Relaxed crystal structures

ScNiCu (Imma), relaxed in r2SCAN:
{"group": "Imma", "cell": {"a": 4.871, "b": 4.991, "c": 6.923}, "sites": [["Sc", "4e", 0, 0.25, 0.627], ["Ni", "4a", 0, 0, 0], ["Cu", "4c", 0.25, 0.25, 0.25]]}

ScIrCu (Imma), relaxed in r2SCAN:
{"group": "Imma", "cell": {"a": 4.748, "b": 5.395, "c": 7.225}, "sites": [["Sc", "4e", 0, 0.25, 0.6231], ["Ir", "4a", 0, 0, 0], ["Cu", "4c", 0.25, 0.25, 0.25]]}

HeCu16 (Im-3m), no spin, relaxed in r2SCAN:
{"group": "Im-3m", "cell": {"a": 7.287}, "sites": [["He", "2a", 0, 0, 0], ["Cu", "12e", 0.2763, 0, 0], ["Cu", "8c", 0.25, 0.25, 0.25], ["Cu", "12d", 0.25, 0, 0.5]]}
